Relaxed structures: Pnma Sb2Se3(100) on R-3m Ba3Nb2O8(01-12)

2 cells of Sb2Se3(100) on 2 of Ba3Nb2O8(01-12), with [010] along [01-1-1]; the film is strained by +3.2% and −0.8% in the plane and −0.9% along its normal. The learned potential PET-MAD placed the film on the substrate, for up to three pairs of terminations. DFT then relaxed up to 6 Å on each side of the interface, with the rest of the substrate held and the rest of the film rigid, and the same atoms of each slab alone.

The interface (24 Ba, 16 Nb, 64 O, 32 Sb and 48 Se atoms), relaxed in r2SCAN+rVV10:
184
Lattice="0 7.9162 0 -12.0121 0 0 0 0 56" pbc="T T F"
O -6.554 5.894 6.584
O -0.548 5.894 6.584
Ba -8.877 4.947 7.16
Ba -2.871 4.947 7.16
O -6.55 0.85 7.551
O -0.544 0.85 7.551
Nb -6.055 7.051 7.918
Nb -0.049 7.051 7.918
O -10.221 6.821 8.386
O -4.215 6.821 8.386
O -10.353 3.398 8.749
O -4.347 3.398 8.749
O -7.542 3.591 8.881
O -1.536 3.591 8.881
Ba -8.752 1.135 9.027
Ba -2.746 1.135 9.027
O -7.221 6.671 9.329
O -1.215 6.671 9.329
Nb -11.928 3.256 9.733
Nb -5.923 3.256 9.733
O -6.07 1.651 10.631
O -0.064 1.651 10.631
Ba -8.991 5.156 10.776
Ba -2.985 5.156 10.776
O -11.775 4.549 11.049
O -5.769 4.549 11.049
O -9.079 7.822 11.385
O -3.073 7.822 11.385
Ba -6.01 7.215 11.74
Ba -0.004 7.215 11.74
O -8.968 2.883 11.941
O -2.962 2.883 11.941
Nb -9.009 1.216 12.706
Nb -3.003 1.216 12.706
O -10.517 5.683 13.418
O -7.501 5.683 13.418
O -4.511 5.683 13.418
O -1.495 5.683 13.418
Ba -6.006 3.359 13.59
Ba 0 3.359 13.59
O -10.517 1.036 13.762
O -7.501 1.036 13.762
O -4.511 1.036 13.762
O -1.495 1.036 13.762
Nb -9.009 5.503 14.474
Nb -3.003 5.503 14.474
O -9.009 3.849 15.28
O -3.003 3.849 15.28
Ba -6.006 7.45 15.454
Ba 0 7.45 15.454
O -9.009 6.827 15.766
O -3.003 6.827 15.766
O -6.006 2.17 16.09
O 0 2.17 16.09
Ba -9.009 1.547 16.402
Ba -3.003 1.547 16.402
O -6.006 5.148 16.576
O 0 5.148 16.576
Nb -6.006 3.494 17.382
Nb 0 3.494 17.382
O -10.504 0.045 18.094
O -7.514 0.045 18.094
O -4.498 0.045 18.094
O -1.508 0.045 18.094
Ba -9.009 5.638 18.266
Ba -3.003 5.638 18.266
O -10.504 3.314 18.438
O -7.514 3.314 18.438
O -4.498 3.314 18.438
O -1.508 3.314 18.438
Nb -6.006 7.781 19.15
Nb 0 7.781 19.15
O -0.028 6.088 19.846
O -5.881 6.158 19.998
Ba -3.055 1.765 20.134
Ba -8.961 1.802 20.156
O -5.909 1.219 20.392
O -0.015 1.151 20.516
O -9.275 4.391 20.85
O -2.914 4.464 20.808
O -8.806 7.274 20.943
Ba -0.069 3.847 20.999
Ba -5.93 3.863 21.174
O -2.856 7.416 21.482
Nb -8.989 5.794 22.015
Nb -2.941 5.708 22.188
O -7.551 2.2 22.482
O -4.317 2.221 22.558
Ba -5.865 7.86 22.723
O -7.373 5.474 22.87
Ba -0.226 0.02 22.988
O -1.359 5.447 23.11
O -4.538 5.501 23.111
O -10.507 5.852 23.085
O -1.494 2.479 23.211
O -10.389 1.884 23.362
Nb -8.587 1.81 23.957
Nb -3.179 2.241 23.979
O -7.864 0.195 24.45
Ba -11.526 3.985 24.533
O -3.299 0.507 24.63
O -8.344 3.202 25.148
Ba -6.388 4.797 25.104
O -4.025 3.413 25.228
Se -1.034 6.509 26.31
Se -1.373 2.375 26.672
Sb -3.006 0.303 26.948
Sb -3.209 4.198 27.147
Se -10.15 0.646 27.378
Se -10.157 4.573 27.487
Se -5.014 2.484 28.226
Se -5.385 6.437 28.37
Sb -11.627 6.596 28.522
Sb -11.057 2.552 28.931
Sb -7.406 0.465 29.43
Se -2.136 0.421 29.543
Sb -7.323 4.553 29.47
Se -2.072 4.51 29.637
Sb -3.76 6.412 30.527
Se -8.836 6.47 30.536
Se -8.949 2.495 30.6
Sb -4.048 2.474 30.693
Se -5.865 0.593 31.502
Se -5.841 4.396 31.56
Se -11.972 2.506 32.447
Se -11.972 6.464 32.447
Sb -10.137 0.548 33.246
Sb -10.137 4.506 33.246
Se -2.983 0.529 33.433
Se -2.983 4.487 33.433
Se -8.179 2.504 34.291
Se -8.179 6.462 34.291
Sb -1.578 2.507 34.556
Sb -1.578 6.465 34.556
Sb -5.745 0.538 35.351
Sb -5.745 4.496 35.351
Se -11.186 0.536 35.617
Se -11.186 4.494 35.617
Se -4.353 2.515 36.484
Se -4.353 6.473 36.484
Sb -9.219 2.498 36.669
Sb -9.219 6.456 36.669
Se -7.381 0.538 37.451
Se -7.381 4.496 37.451
Se -1.373 2.525 38.393
Se -1.373 6.483 38.393
Sb -3.206 0.523 39.194
Sb -3.206 4.481 39.194
Se -10.361 0.534 39.379
Se -10.361 4.492 39.379
Se -5.169 2.516 40.242
Se -5.169 6.474 40.242
Sb -11.765 2.519 40.5
Sb -11.765 6.477 40.5
Sb -7.591 0.531 41.295
Sb -7.591 4.49 41.295
Se -2.169 0.522 41.57
Se -2.169 4.48 41.57
Se -8.991 2.51 42.419
Se -8.991 6.468 42.419
Sb -4.129 2.516 42.617
Sb -4.129 6.475 42.617
Se -5.967 0.526 43.401
Se -5.967 4.484 43.401
Se -11.972 2.506 44.332
Se -11.972 6.464 44.332
Sb -10.118 0.525 45.157
Sb -10.118 4.483 45.157
Se -2.996 0.524 45.392
Se -2.996 4.482 45.392
Se -8.193 2.503 46.179
Se -8.193 6.461 46.179
Sb -1.513 2.505 46.46
Sb -1.513 6.463 46.46
Sb -5.527 0.526 47.413
Sb -5.527 4.484 47.413
Se -11.225 0.523 47.49
Se -11.225 4.481 47.49
Sb -9.137 2.509 48.561
Se -4.272 2.502 48.642
Sb -9.137 6.467 48.561
Se -4.272 6.461 48.642
Se -7.385 0.527 49.403
Se -7.385 4.485 49.403

The strained slab of Pnma Sb2Se3(100) alone (32 Sb and 48 Se atoms), relaxed in r2SCAN+rVV10:
80
Lattice="0 7.9162 0 -12.0121 0 0 0 0 36" pbc="T T F"
Se -1.365 2.534 6.57
Se -1.366 6.493 6.572
Se -10.289 0.554 7.319
Se -10.289 4.513 7.319
Sb -3.121 0.558 7.393
Sb -3.121 4.514 7.392
Se -5.181 2.533 8.458
Se -5.18 6.491 8.459
Sb -11.533 2.533 8.56
Sb -11.532 6.491 8.561
Sb -7.52 0.557 9.478
Sb -7.52 4.515 9.478
Se -2.192 0.556 9.78
Se -2.192 4.513 9.78
Se -9.001 2.534 10.534
Se -9.001 6.493 10.534
Sb -4.115 2.531 10.808
Sb -4.115 6.489 10.81
Se -5.994 0.555 11.611
Se -5.994 4.513 11.611
Se -11.939 2.55 12.504
Se -11.939 6.508 12.504
Sb -10.104 0.593 13.302
Sb -10.104 4.551 13.302
Se -2.951 0.574 13.49
Se -2.951 4.532 13.49
Se -8.146 2.549 14.348
Se -8.146 6.507 14.348
Sb -1.545 2.552 14.612
Sb -1.545 6.51 14.612
Sb -5.712 0.582 15.408
Sb -5.712 4.54 15.408
Se -11.154 0.581 15.673
Se -11.154 4.539 15.673
Se -4.32 2.56 16.541
Se -4.32 6.518 16.541
Sb -9.187 2.543 16.725
Sb -9.187 6.501 16.725
Se -7.349 0.583 17.508
Se -7.349 4.541 17.508
Se -1.341 2.569 18.45
Se -1.341 6.527 18.45
Sb -3.173 0.568 19.251
Sb -3.173 4.526 19.251
Se -10.329 0.579 19.436
Se -10.329 4.537 19.436
Se -5.136 2.561 20.299
Se -5.136 6.519 20.299
Sb -11.733 2.563 20.556
Sb -11.733 6.521 20.556
Sb -7.559 0.576 21.352
Sb -7.559 4.534 21.352
Se -2.136 0.566 21.626
Se -2.136 4.524 21.626
Se -8.959 2.555 22.476
Se -8.959 6.513 22.476
Sb -4.096 2.561 22.673
Sb -4.096 6.519 22.673
Se -5.934 0.571 23.458
Se -5.934 4.529 23.458
Se -11.939 2.55 24.389
Se -11.939 6.508 24.389
Sb -10.086 0.57 25.214
Sb -10.086 4.528 25.214
Se -2.963 0.569 25.448
Se -2.963 4.527 25.448
Se -8.161 2.547 26.236
Se -8.161 6.505 26.236
Sb -1.481 2.55 26.517
Sb -1.481 6.508 26.517
Se -11.192 0.568 27.546
Sb -5.495 0.57 27.47
Se -11.192 4.526 27.546
Sb -5.495 4.528 27.47
Sb -9.105 2.554 28.618
Sb -9.105 6.512 28.618
Se -4.239 2.547 28.699
Se -4.239 6.505 28.699
Se -7.352 0.571 29.46
Se -7.352 4.529 29.46
